Relaxed point defects in WSc6N8 (Fmm2)

Each is one defect in a periodic cell, named by the atoms that it adds and removes. Nearby atoms may have rearranged, and its site needn't be the most stable one. Unless it was free, the lattice is the bulk crystal's, which may come from another functional.

One interstitial He atom (HeN8Sc6W), relaxed in r2SCAN with the lattice free:
16
Lattice="6.2388 -4.5029 0 -6.2388 0 -3.194 12.4775 0 0" pbc="T T T"
N -0.009 -2.593 -3.151
N 3.11 -2.314 -3.155
N 9.349 -2.314 -3.155
N 6.23 -2.035 -3.151
Sc -3.029 -0.062 -3.143
He -0.009 -0.062 -3.111
Sc 3.011 -0.062 -3.143
W 6.23 -0.062 -2.86
N 4.727 -0.062 -1.693
N 7.732 -0.062 -1.693
Sc 4.69 -2.432 -1.519
Sc 7.769 -2.432 -1.519
Sc 1.53 -2.195 -1.519
Sc 10.929 -2.195 -1.519
N -1.679 -0.062 -1.415
N 1.661 -0.062 -1.415
